Relaxed structures from a DFT study of these cases:
- a 2-atom Ir cluster on TiN(111), with a full layer of NH in the places of the next N
- a single Ir adatom on TiN(111), with a full layer of NH in the places of the next N
- a 3-atom Ir cluster on TiN(111), with a full layer of NH in the places of the next N
- a 4-atom Ir cluster on TiN(111), with a full layer of NH in the places of the next N
- a 5-atom Ir cluster on TiN(111), with a full layer of NH in the places of the next N
- a 6-atom Ir cluster on TiN(111), with a full layer of NH in the places of the next N

They can include metastable forms and reference structures, such as a clean host or a free molecule. Learned potentials proposed many of the starting structures, and made any amorphous part.

A slab (H12Ir3N48O12Ti48, net moment 2.9 μB), relaxed in r2SCAN+rVV10 with the first 48 atoms held:
123
Lattice="10.3475 0 0 -5.1737 8.9612 0 0 0 28.9" pbc="T T F"
O 1.725 0 2
O 6.898 0 2
O -0.862 1.494 2
O 4.311 1.494 2
O 1.725 2.987 2
O 6.898 2.987 2
O -0.862 4.481 2
O 4.311 4.481 2
O -3.449 5.974 2
O 1.725 5.974 2
O -0.862 7.468 2
O 4.311 7.468 2
Ti 3.449 0 2.95
Ti 8.623 0 2.95
Ti 0.862 1.494 2.95
Ti 6.036 1.494 2.95
Ti -1.725 2.987 2.95
Ti 3.449 2.987 2.95
Ti 0.862 4.481 2.95
Ti 6.036 4.481 2.95
Ti -1.725 5.974 2.95
Ti 3.449 5.974 2.95
Ti -4.312 7.468 2.95
Ti 0.862 7.468 2.95
N 0 0 4.17
N 5.174 0 4.17
N 2.587 1.494 4.17
N 7.761 1.494 4.17
N 0 2.987 4.17
N 5.174 2.987 4.17
N -2.587 4.481 4.17
N 2.587 4.481 4.17
N 0 5.974 4.17
N 5.174 5.974 4.17
N -2.587 7.468 4.17
N 2.587 7.468 4.17
Ti 1.725 0 5.389
Ti 6.898 0 5.389
Ti -0.862 1.494 5.389
Ti 4.311 1.494 5.389
Ti 1.725 2.987 5.389
Ti 6.898 2.987 5.389
Ti -0.862 4.481 5.389
Ti 4.311 4.481 5.389
Ti -3.449 5.974 5.389
Ti 1.725 5.974 5.389
Ti -0.862 7.468 5.389
Ti 4.311 7.468 5.389
N 8.618 0.007 6.61
N 0.857 1.493 6.601
N 6.037 1.5 6.616
N 3.451 2.983 6.609
N 8.617 2.989 6.616
N 0.862 4.477 6.603
N 6.036 4.481 6.616
N -1.722 5.971 6.607
N 3.453 5.974 6.604
N 0.868 7.472 6.603
N 6.034 7.464 6.601
N -1.72 8.96 6.601
Ti 2.576 1.476 7.806
Ti 7.758 1.5 7.849
Ti 0.007 2.986 7.819
Ti 5.182 2.994 7.85
Ti 2.587 4.49 7.812
Ti 7.754 4.479 7.848
Ti 0.016 5.975 7.805
Ti 5.167 5.987 7.824
Ti -2.592 7.471 7.804
Ti 2.592 7.464 7.82
Ti -0.003 8.954 7.82
Ti 5.175 8.956 7.811
N 4.327 1.48 9.039
N 1.726 2.984 9.032
N -0.858 4.462 9.042
N 1.726 5.973 9.04
N 6.883 5.96 9.049
N -0.861 7.463 9.034
N -3.448 8.957 9.034
N 6.889 0.012 9.054
N -0.868 1.509 9.052
N 6.888 3.009 9.094
N 4.332 4.494 9.056
N 4.304 7.478 9.051
Ti 3.398 2.982 10.197
Ti -1.697 6.02 10.203
Ti -4.272 7.481 10.219
Ti 3.465 8.939 10.248
Ti 3.447 0.008 10.28
Ti 0.847 1.479 10.263
Ti 0.857 4.487 10.28
Ti 3.431 5.948 10.261
Ti 0.89 7.471 10.272
Ti 6.027 1.482 10.36
Ti -1.716 2.994 10.364
Ti 6.024 4.51 10.366
N 2.567 1.483 11.326
N 2.575 4.458 11.328
N 0.016 5.985 11.329
N -2.573 7.467 11.328
N 2.594 7.466 11.347
N 5.026 2.889 11.414
N 0.022 2.979 11.357
N -2.44 4.561 11.43
N -0.007 8.939 11.358
N 5.177 8.946 11.351
N 7.796 1.441 11.493
N 5.117 6.018 11.544
H 4.978 6.913 12.039
H 4.42 2.925 12.24
H -2.172 5.121 12.243
H 8.114 0.903 12.295
H 2.554 1.495 12.341
H 2.684 4.488 12.34
H 0.018 5.999 12.344
H -2.646 7.417 12.343
H 0.089 0.065 12.361
H 0.038 2.993 12.373
Ir 6.816 3.12 12.362
H 2.584 7.403 12.361
H -0.027 8.93 12.374
Ir 5.576 5.065 13.352
Ir 6.439 3.434 14.771

A slab (H12Ir3N48O12Ti48, net moment 2.9 μB), relaxed in r2SCAN+rVV10 with the first 48 atoms held:
123
Lattice="10.3475 0 0 -5.1737 8.9612 0 0 0 28.9" pbc="T T F"
O 1.725 0 2
O 6.898 0 2
O -0.862 1.494 2
O 4.311 1.494 2
O 1.725 2.987 2
O 6.898 2.987 2
O -0.862 4.481 2
O 4.311 4.481 2
O -3.449 5.974 2
O 1.725 5.974 2
O -0.862 7.468 2
O 4.311 7.468 2
Ti 3.449 0 2.95
Ti 8.623 0 2.95
Ti 0.862 1.494 2.95
Ti 6.036 1.494 2.95
Ti -1.725 2.987 2.95
Ti 3.449 2.987 2.95
Ti 0.862 4.481 2.95
Ti 6.036 4.481 2.95
Ti -1.725 5.974 2.95
Ti 3.449 5.974 2.95
Ti -4.312 7.468 2.95
Ti 0.862 7.468 2.95
N 0 0 4.17
N 5.174 0 4.17
N 2.587 1.494 4.17
N 7.761 1.494 4.17
N 0 2.987 4.17
N 5.174 2.987 4.17
N -2.587 4.481 4.17
N 2.587 4.481 4.17
N 0 5.974 4.17
N 5.174 5.974 4.17
N -2.587 7.468 4.17
N 2.587 7.468 4.17
Ti 1.725 0 5.389
Ti 6.898 0 5.389
Ti -0.862 1.494 5.389
Ti 4.311 1.494 5.389
Ti 1.725 2.987 5.389
Ti 6.898 2.987 5.389
Ti -0.862 4.481 5.389
Ti 4.311 4.481 5.389
Ti -3.449 5.974 5.389
Ti 1.725 5.974 5.389
Ti -0.862 7.468 5.389
Ti 4.311 7.468 5.389
N 3.445 0 6.608
N 0.859 1.491 6.602
N 6.033 1.496 6.602
N 3.451 2.993 6.603
N 8.618 2.987 6.608
N 0.86 4.484 6.603
N 6.041 4.485 6.617
N -1.725 5.974 6.616
N 3.458 5.974 6.611
N -4.307 7.463 6.617
N 0.86 7.465 6.603
N 3.451 8.955 6.603
Ti 10.343 0.006 7.82
Ti 2.577 1.51 7.806
Ti 7.751 1.478 7.805
Ti 0.006 2.991 7.806
Ti 5.169 2.982 7.82
Ti -2.585 4.489 7.849
Ti 2.582 4.483 7.815
Ti 0.014 5.974 7.824
Ti 5.181 5.974 7.849
Ti -2.584 7.459 7.849
Ti 2.582 7.465 7.816
Ti 0.007 8.957 7.807
N 6.895 0 9.037
N 4.307 1.493 9.032
N 9.481 1.494 9.033
N 1.721 2.988 9.036
N 6.879 2.993 9.041
N -3.469 8.955 9.04
N -0.865 4.503 9.052
N 4.327 4.479 9.054
N -3.423 5.974 9.096
N 1.737 5.975 9.052
N -0.864 7.445 9.053
N 4.327 7.469 9.054
Ti 3.472 0.048 10.199
Ti 8.646 2.94 10.2
Ti 0.849 4.442 10.234
Ti 0.849 7.505 10.241
Ti 0.87 1.491 10.281
Ti 6.043 1.497 10.281
Ti 3.441 3.01 10.266
Ti 3.422 5.974 10.25
Ti 3.441 8.939 10.267
Ti 6.034 4.469 10.363
Ti -1.691 5.973 10.369
Ti -4.314 7.481 10.36
N 5.162 0.02 11.328
N 2.587 1.515 11.327
N 7.761 1.473 11.328
N -0.011 2.97 11.328
N 2.574 4.486 11.349
N 2.575 7.463 11.348
N 10.33 0.016 11.358
N 5.155 2.972 11.358
N 7.754 4.309 11.426
N -2.595 7.639 11.423
N 0.064 5.979 11.543
N 5.108 5.974 11.495
H 0.97 5.924 12.026
H 8.105 3.803 12.245
H -2.245 8.146 12.242
H 2.605 1.521 12.342
H 7.778 1.467 12.343
H -0.023 3.069 12.341
H 4.485 5.975 12.3
H -0.027 8.879 12.341
H -0.013 0.035 12.373
H 5.16 2.951 12.373
H 2.567 4.389 12.361
Ir -3.294 5.975 12.362
H 2.554 7.548 12.361
Ir -0.989 5.989 13.354
Ir -2.833 5.995 14.775

A slab (H12Ir3N48O12Ti48, net moment 3.4 μB), relaxed in r2SCAN+rVV10 with the first 48 atoms held:
123
Lattice="10.3475 0 0 -5.1737 8.9612 0 0 0 28.9" pbc="T T F"
O 1.725 0 2
O 6.898 0 2
O -0.862 1.494 2
O 4.311 1.494 2
O 1.725 2.987 2
O 6.898 2.987 2
O -0.862 4.481 2
O 4.311 4.481 2
O -3.449 5.974 2
O 1.725 5.974 2
O -0.862 7.468 2
O 4.311 7.468 2
Ti 3.449 0 2.95
Ti 8.623 0 2.95
Ti 0.862 1.494 2.95
Ti 6.036 1.494 2.95
Ti -1.725 2.987 2.95
Ti 3.449 2.987 2.95
Ti 0.862 4.481 2.95
Ti 6.036 4.481 2.95
Ti -1.725 5.974 2.95
Ti 3.449 5.974 2.95
Ti -4.312 7.468 2.95
Ti 0.862 7.468 2.95
N 0 0 4.17
N 5.174 0 4.17
N 2.587 1.494 4.17
N 7.761 1.494 4.17
N 0 2.987 4.17
N 5.174 2.987 4.17
N -2.587 4.481 4.17
N 2.587 4.481 4.17
N 0 5.974 4.17
N 5.174 5.974 4.17
N -2.587 7.468 4.17
N 2.587 7.468 4.17
Ti 1.725 0 5.389
Ti 6.898 0 5.389
Ti -0.862 1.494 5.389
Ti 4.311 1.494 5.389
Ti 1.725 2.987 5.389
Ti 6.898 2.987 5.389
Ti -0.862 4.481 5.389
Ti 4.311 4.481 5.389
Ti -3.449 5.974 5.389
Ti 1.725 5.974 5.389
Ti -0.862 7.468 5.389
Ti 4.311 7.468 5.389
N 8.622 -0.001 6.606
N 0.862 1.495 6.607
N 6.037 1.491 6.604
N -1.723 2.989 6.606
N 3.448 2.989 6.607
N 0.864 4.483 6.607
N 6.035 4.481 6.607
N -1.723 5.974 6.606
N 3.446 5.974 6.607
N 0.863 7.466 6.605
N 6.034 7.467 6.606
N -1.722 8.959 6.604
Ti -0.001 0.002 7.818
Ti 2.593 1.485 7.812
Ti 7.765 1.499 7.816
Ti 0.007 2.994 7.819
Ti 5.178 2.977 7.812
Ti -2.589 4.482 7.818
Ti 2.588 4.479 7.828
Ti -0.001 5.975 7.815
Ti 5.165 5.971 7.818
Ti -2.594 7.467 7.815
Ti 2.588 7.469 7.814
Ti 0.002 8.957 7.82
N 1.727 0.001 9.044
N 4.31 1.496 9.042
N 9.484 1.491 9.039
N 1.719 2.993 9.045
N 6.896 2.986 9.044
N -0.863 4.476 9.039
N 4.309 4.488 9.045
N -3.447 5.974 9.039
N 1.727 5.969 9.039
N -0.857 7.468 9.036
N 4.316 7.466 9.038
N 1.722 8.956 9.036
Ti 3.457 0.003 10.282
Ti 0.859 1.491 10.282
Ti 6.029 1.489 10.281
Ti 3.441 3.001 10.286
Ti 8.61 2.977 10.286
Ti 0.843 4.488 10.323
Ti 6.04 4.482 10.283
Ti -1.717 5.971 10.28
Ti 3.453 5.994 10.32
Ti -4.296 7.474 10.286
Ti 0.872 7.452 10.306
Ti 3.448 8.953 10.282
N 0.01 0.002 11.34
N 5.163 0.018 11.344
N 2.587 1.496 11.335
N 7.753 1.502 11.339
N -0.012 2.969 11.344
N 5.172 2.989 11.336
N 2.598 4.463 11.342
N 7.754 4.474 11.34
N -0.032 5.967 11.33
N 5.195 5.975 11.344
N -2.59 7.479 11.339
N 2.608 7.49 11.33
H 7.727 1.399 12.352
H 2.591 1.489 12.351
H -0.021 3.004 12.36
H 5.175 2.984 12.351
H -2.537 4.495 12.355
H 2.54 4.568 12.354
H 5.167 6.003 12.36
H -2.492 7.45 12.352
H 0.014 8.942 12.367
H 5.137 8.925 12.355
Ir 0.186 6.017 13.234
Ir 2.478 7.351 13.237
H 0.002 4.82 14.248
H 3.644 6.993 14.243
Ir 0.779 7.629 14.831

A slab (H12Ir3N48O12Ti48), relaxed in RPBE with the first 48 atoms held:
123
Lattice="10.3475 0 0 -5.1737 8.9612 0 0 0 28.9" pbc="T T F"
O 1.725 0 2
O 6.898 0 2
O -0.862 1.494 2
O 4.311 1.494 2
O 1.725 2.987 2
O 6.898 2.987 2
O -0.862 4.481 2
O 4.311 4.481 2
O -3.449 5.974 2
O 1.725 5.974 2
O -0.862 7.468 2
O 4.311 7.468 2
Ti 3.449 0 2.95
Ti 8.623 0 2.95
Ti 0.862 1.494 2.95
Ti 6.036 1.494 2.95
Ti -1.725 2.987 2.95
Ti 3.449 2.987 2.95
Ti 0.862 4.481 2.95
Ti 6.036 4.481 2.95
Ti -1.725 5.974 2.95
Ti 3.449 5.974 2.95
Ti -4.312 7.468 2.95
Ti 0.862 7.468 2.95
N 0 0 4.17
N 5.174 0 4.17
N 2.587 1.494 4.17
N 7.761 1.494 4.17
N 0 2.987 4.17
N 5.174 2.987 4.17
N -2.587 4.481 4.17
N 2.587 4.481 4.17
N 0 5.974 4.17
N 5.174 5.974 4.17
N -2.587 7.468 4.17
N 2.587 7.468 4.17
Ti 1.725 0 5.389
Ti 6.898 0 5.389
Ti -0.862 1.494 5.389
Ti 4.311 1.494 5.389
Ti 1.725 2.987 5.389
Ti 6.898 2.987 5.389
Ti -0.862 4.481 5.389
Ti 4.311 4.481 5.389
Ti -3.449 5.974 5.389
Ti 1.725 5.974 5.389
Ti -0.862 7.468 5.389
Ti 4.311 7.468 5.389
N 0.868 1.494 6.636
N 6.037 1.489 6.641
N -1.721 2.987 6.631
N 3.449 2.988 6.637
N 0.865 4.487 6.644
N 6.033 4.476 6.636
N -1.724 5.971 6.641
N 3.442 5.976 6.644
N 0.861 7.47 6.641
N 6.034 7.464 6.631
N -1.721 8.958 6.641
N 3.452 8.959 6.641
Ti 2.599 1.496 7.881
Ti 7.773 1.503 7.86
Ti 0.002 2.987 7.869
Ti 5.166 2.978 7.88
Ti 2.596 4.466 7.876
Ti 7.758 4.461 7.872
Ti 0.007 5.992 7.889
Ti 5.173 5.973 7.869
Ti -2.601 7.462 7.86
Ti 2.568 7.47 7.888
Ti -5.156 8.954 7.872
Ti 0.004 8.955 7.897
N -0.858 1.499 9.106
N 4.314 1.489 9.127
N 1.726 2.994 9.121
N 6.902 2.982 9.114
N -0.863 4.473 9.105
N 4.305 4.482 9.121
N 6.892 5.973 9.106
N -0.84 7.471 9.131
N 4.318 7.464 9.106
N 1.711 8.944 9.131
N -3.446 8.956 9.114
N 1.706 6.006 9.156
Ti 8.631 0.011 10.319
Ti 6.089 1.526 10.317
Ti -1.738 5.973 10.319
Ti -1.778 8.932 10.318
Ti 0.862 1.5 10.363
Ti 3.453 2.981 10.399
Ti 8.616 2.975 10.415
Ti 0.855 4.492 10.377
Ti 6.031 4.484 10.363
Ti 3.443 5.986 10.377
Ti -4.297 7.468 10.415
Ti 0.854 7.483 10.615
N 0.001 0.006 11.449
N 7.774 1.495 11.443
N 7.755 4.482 11.449
N -2.595 7.457 11.443
N 2.592 1.49 11.467
N 0.004 2.986 11.467
N 5.174 2.981 11.467
N 2.59 4.476 11.459
N -0.044 5.921 11.468
N 5.173 5.97 11.467
N 2.654 7.48 11.468
N 5.143 0.054 11.708
H 4.657 0.907 12.033
H 10.263 0.006 12.468
H 7.709 1.266 12.471
H 2.509 1.428 12.483
H 0.003 2.988 12.488
H 5.27 3.024 12.483
H 2.564 4.521 12.478
H -2.549 4.557 12.468
H -0.274 5.897 12.495
H 5.172 5.972 12.488
H -2.364 7.399 12.472
H 2.79 7.667 12.496
Ir 0.426 8.22 13.517
Ir -1.142 6.948 14.467
Ir 2.314 8.936 14.466

A slab (H12Ir3N48O12Ti48), relaxed in PBEsol with the first 48 atoms held:
123
Lattice="10.3475 0 0 -5.1737 8.9612 0 0 0 28.9" pbc="T T F"
O 1.725 0 2
O 6.898 0 2
O -0.862 1.494 2
O 4.311 1.494 2
O 1.725 2.987 2
O 6.898 2.987 2
O -0.862 4.481 2
O 4.311 4.481 2
O -3.449 5.974 2
O 1.725 5.974 2
O -0.862 7.468 2
O 4.311 7.468 2
Ti 3.449 0 2.95
Ti 8.623 0 2.95
Ti 0.862 1.494 2.95
Ti 6.036 1.494 2.95
Ti -1.725 2.987 2.95
Ti 3.449 2.987 2.95
Ti 0.862 4.481 2.95
Ti 6.036 4.481 2.95
Ti -1.725 5.974 2.95
Ti 3.449 5.974 2.95
Ti -4.312 7.468 2.95
Ti 0.862 7.468 2.95
N 0 0 4.17
N 5.174 0 4.17
N 2.587 1.494 4.17
N 7.761 1.494 4.17
N 0 2.987 4.17
N 5.174 2.987 4.17
N -2.587 4.481 4.17
N 2.587 4.481 4.17
N 0 5.974 4.17
N 5.174 5.974 4.17
N -2.587 7.468 4.17
N 2.587 7.468 4.17
Ti 1.725 0 5.389
Ti 6.898 0 5.389
Ti -0.862 1.494 5.389
Ti 4.311 1.494 5.389
Ti 1.725 2.987 5.389
Ti 6.898 2.987 5.389
Ti -0.862 4.481 5.389
Ti 4.311 4.481 5.389
Ti -3.449 5.974 5.389
Ti 1.725 5.974 5.389
Ti -0.862 7.468 5.389
Ti 4.311 7.468 5.389
N 0.867 1.494 6.588
N 6.037 1.49 6.592
N -1.72 2.988 6.585
N 3.449 2.988 6.591
N 0.865 4.486 6.596
N 6.033 4.477 6.588
N -1.725 5.971 6.593
N 3.443 5.975 6.596
N 0.861 7.47 6.594
N 6.033 7.464 6.585
N -1.722 8.959 6.592
N 3.452 8.96 6.593
Ti 2.595 1.497 7.8
Ti 7.773 1.502 7.78
Ti 0.002 2.986 7.791
Ti 5.167 2.982 7.8
Ti 2.594 4.469 7.798
Ti 7.757 4.462 7.794
Ti 0.007 5.989 7.803
Ti 5.174 5.973 7.791
Ti -2.6 7.462 7.78
Ti 2.571 7.469 7.803
Ti -5.156 8.956 7.794
Ti 0.003 8.956 7.811
N -0.857 1.499 9
N 4.315 1.489 9.016
N 1.724 2.994 9.016
N 6.903 2.985 9.006
N -0.864 4.47 8.998
N 4.305 4.485 9.016
N 1.707 6.005 9.045
N 6.891 5.973 9
N -0.839 7.471 9.018
N 4.322 7.464 8.998
N 1.71 8.942 9.017
N -3.45 8.956 9.006
Ti 8.631 0.01 10.182
Ti 0.86 1.499 10.229
Ti 6.094 1.53 10.173
Ti 0.852 4.491 10.242
Ti 6.032 4.485 10.229
Ti -1.737 5.972 10.182
Ti 3.445 5.989 10.243
Ti -1.785 8.93 10.173
Ti 3.451 2.983 10.254
Ti 8.612 2.97 10.278
Ti -4.291 7.468 10.278
Ti 0.861 7.471 10.452
N -0.001 0.005 11.289
N 2.597 1.489 11.302
N 7.767 1.489 11.278
N 0.002 2.985 11.306
N 5.173 2.976 11.302
N 2.591 4.474 11.292
N 7.757 4.484 11.289
N -0.048 5.918 11.293
N 5.175 5.971 11.306
N -2.586 7.46 11.278
N 2.659 7.481 11.293
N 5.128 0.079 11.488
H 4.635 0.945 11.811
H 7.683 1.182 12.316
H 2.514 1.408 12.32
H -0.008 2.993 12.33
H 5.285 3.01 12.321
H 2.557 4.533 12.314
H -2.524 4.583 12.31
H -0.327 5.902 12.343
H 5.173 5.984 12.33
H -2.278 7.379 12.316
H 2.812 7.715 12.343
H 5.055 8.958 12.31
Ir 0.448 8.183 13.187
Ir -1.106 6.884 14.073
Ir 2.351 8.876 14.073

A slab (H12Ir3N48O12Ti48, net moment 2.5 μB), relaxed in RPBE with the first 48 atoms held:
123
Lattice="10.3475 0 0 -5.1737 8.9612 0 0 0 28.9" pbc="T T F"
O 1.725 0 2
O 6.898 0 2
O -0.862 1.494 2
O 4.311 1.494 2
O 1.725 2.987 2
O 6.898 2.987 2
O -0.862 4.481 2
O 4.311 4.481 2
O -3.449 5.974 2
O 1.725 5.974 2
O -0.862 7.468 2
O 4.311 7.468 2
Ti 3.449 0 2.95
Ti 8.623 0 2.95
Ti 0.862 1.494 2.95
Ti 6.036 1.494 2.95
Ti -1.725 2.987 2.95
Ti 3.449 2.987 2.95
Ti 0.862 4.481 2.95
Ti 6.036 4.481 2.95
Ti -1.725 5.974 2.95
Ti 3.449 5.974 2.95
Ti -4.312 7.468 2.95
Ti 0.862 7.468 2.95
N 0 0 4.17
N 5.174 0 4.17
N 2.587 1.494 4.17
N 7.761 1.494 4.17
N 0 2.987 4.17
N 5.174 2.987 4.17
N -2.587 4.481 4.17
N 2.587 4.481 4.17
N 0 5.974 4.17
N 5.174 5.974 4.17
N -2.587 7.468 4.17
N 2.587 7.468 4.17
Ti 1.725 0 5.389
Ti 6.898 0 5.389
Ti -0.862 1.494 5.389
Ti 4.311 1.494 5.389
Ti 1.725 2.987 5.389
Ti 6.898 2.987 5.389
Ti -0.862 4.481 5.389
Ti 4.311 4.481 5.389
Ti -3.449 5.974 5.389
Ti 1.725 5.974 5.389
Ti -0.862 7.468 5.389
Ti 4.311 7.468 5.389
N 8.618 0.008 6.644
N 0.858 1.492 6.634
N 3.451 2.983 6.642
N 0.864 4.477 6.636
N 6.035 4.482 6.649
N -1.722 5.97 6.64
N 3.452 5.976 6.638
N 0.867 7.471 6.637
N 6.033 7.465 6.636
N -1.72 8.959 6.634
N 6.038 1.499 6.65
N 8.617 2.989 6.65
Ti 2.579 1.475 7.861
Ti 7.757 1.503 7.91
Ti 0.011 2.986 7.878
Ti 5.183 2.994 7.908
Ti 2.59 4.491 7.866
Ti 7.754 4.478 7.909
Ti 0.015 5.973 7.862
Ti 5.163 5.993 7.884
Ti -2.594 7.468 7.858
Ti 2.593 7.468 7.883
Ti -0.005 8.951 7.878
Ti 5.171 8.957 7.873
N 6.89 0.015 9.132
N -0.871 1.509 9.13
N 4.327 1.482 9.113
N 1.728 2.983 9.105
N -0.861 4.463 9.118
N 4.332 4.495 9.13
N 1.73 5.973 9.117
N 6.883 5.961 9.123
N -0.861 7.462 9.108
N 4.305 7.476 9.134
N -3.45 8.953 9.109
N 6.889 3.007 9.18
Ti 3.392 2.984 10.279
Ti -1.697 6.026 10.287
Ti -4.272 7.481 10.317
Ti 3.47 8.932 10.344
Ti 3.449 0.013 10.37
Ti 0.847 1.48 10.354
Ti 0.852 4.489 10.371
Ti 3.434 5.947 10.367
Ti 0.889 7.471 10.364
Ti 6.03 1.48 10.45
Ti -1.716 2.991 10.46
Ti 6.026 4.506 10.456
N 2.571 1.486 11.446
N 2.569 4.454 11.447
N -2.57 7.469 11.448
N 5.05 2.909 11.538
N 0.02 2.978 11.481
N 0.011 5.984 11.45
N 2.591 7.465 11.472
N -0.007 8.942 11.481
N 5.179 8.944 11.477
N 7.789 1.453 11.633
N -2.466 4.549 11.556
N 5.117 5.982 11.73
H 5.035 6.915 12.179
H 4.406 2.974 12.34
H 8.102 0.905 12.437
H -2.2 5.139 12.355
H 0.089 0.075 12.492
H 2.556 1.497 12.467
H 0.062 2.991 12.501
H 2.655 4.482 12.467
H 0.016 6.005 12.471
H -2.622 7.445 12.469
H 2.583 7.404 12.491
H -0.025 8.922 12.502
Ir 6.796 3.139 12.565
Ir 5.536 5.077 13.597
Ir 6.459 3.405 14.991

A slab (H12Ir3N48O12Ti48, net moment 1.7 μB), relaxed in PBEsol with the first 48 atoms held:
123
Lattice="10.3475 0 0 -5.1737 8.9612 0 0 0 28.9" pbc="T T F"
O 1.725 0 2
O 6.898 0 2
O -0.862 1.494 2
O 4.311 1.494 2
O 1.725 2.987 2
O 6.898 2.987 2
O -0.862 4.481 2
O 4.311 4.481 2
O -3.449 5.974 2
O 1.725 5.974 2
O -0.862 7.468 2
O 4.311 7.468 2
Ti 3.449 0 2.95
Ti 8.623 0 2.95
Ti 0.862 1.494 2.95
Ti 6.036 1.494 2.95
Ti -1.725 2.987 2.95
Ti 3.449 2.987 2.95
Ti 0.862 4.481 2.95
Ti 6.036 4.481 2.95
Ti -1.725 5.974 2.95
Ti 3.449 5.974 2.95
Ti -4.312 7.468 2.95
Ti 0.862 7.468 2.95
N 0 0 4.17
N 5.174 0 4.17
N 2.587 1.494 4.17
N 7.761 1.494 4.17
N 0 2.987 4.17
N 5.174 2.987 4.17
N -2.587 4.481 4.17
N 2.587 4.481 4.17
N 0 5.974 4.17
N 5.174 5.974 4.17
N -2.587 7.468 4.17
N 2.587 7.468 4.17
Ti 1.725 0 5.389
Ti 6.898 0 5.389
Ti -0.862 1.494 5.389
Ti 4.311 1.494 5.389
Ti 1.725 2.987 5.389
Ti 6.898 2.987 5.389
Ti -0.862 4.481 5.389
Ti 4.311 4.481 5.389
Ti -3.449 5.974 5.389
Ti 1.725 5.974 5.389
Ti -0.862 7.468 5.389
Ti 4.311 7.468 5.389
N 3.453 0 6.587
N 8.62 0.004 6.594
N 0.86 1.493 6.587
N 6.037 1.499 6.604
N 3.454 2.986 6.597
N 8.617 2.99 6.604
N 0.862 4.478 6.589
N 6.036 4.481 6.603
N -1.725 5.969 6.597
N 3.453 5.973 6.59
N 0.866 7.47 6.588
N 6.035 7.463 6.589
Ti 2.582 1.477 7.786
Ti 7.764 1.49 7.81
Ti 0.009 2.986 7.798
Ti 5.19 2.996 7.835
Ti 2.584 4.487 7.786
Ti 7.748 4.472 7.837
Ti 0.016 5.971 7.787
Ti 5.17 5.981 7.809
Ti -2.588 7.474 7.778
Ti 2.592 7.464 7.795
Ti -0.005 8.953 7.798
Ti 5.174 8.957 7.788
N 6.889 0.009 9.012
N -0.867 1.507 9.012
N 4.327 1.481 9.006
N 1.73 2.986 9.001
N -0.86 4.461 9.011
N 4.339 4.497 9.035
N 1.724 5.971 9.004
N 6.876 5.958 9.027
N -0.865 7.461 9.002
N 4.302 7.482 9.016
N -3.445 8.957 8.998
N 6.884 3.014 9.059
Ti 3.45 0.007 10.239
Ti 0.854 1.488 10.209
Ti 3.398 2.986 10.151
Ti 0.855 4.483 10.239
Ti -1.701 6.02 10.156
Ti 3.406 5.961 10.196
Ti -4.274 7.499 10.165
Ti 0.876 7.469 10.218
Ti 3.452 8.956 10.206
Ti 6.033 1.478 10.285
Ti -1.713 2.983 10.293
Ti 5.991 4.561 10.425
N 2.574 1.489 11.286
N 0.019 2.976 11.31
N 2.577 4.462 11.285
N 0.006 5.981 11.288
N -2.576 7.468 11.285
N 2.581 7.471 11.297
N -0.006 8.94 11.309
N 5.172 8.957 11.306
N 7.803 1.421 11.448
N 5.06 2.876 11.382
N -2.448 4.526 11.392
N 5.081 6.111 11.514
H 4.873 7.076 11.868
H 4.43 2.894 12.206
H -2.15 5.081 12.213
H 0.105 0.105 12.32
H 8.114 0.867 12.257
H 2.547 1.5 12.309
H 0.035 2.982 12.334
Ir 6.841 3.07 12.332
H 2.717 4.507 12.304
H 0.02 6.011 12.312
H -2.676 7.394 12.306
H 2.569 7.392 12.319
H -0.005 8.934 12.333
Ir 5.617 5.057 13.117
Ir 6.582 3.525 14.677
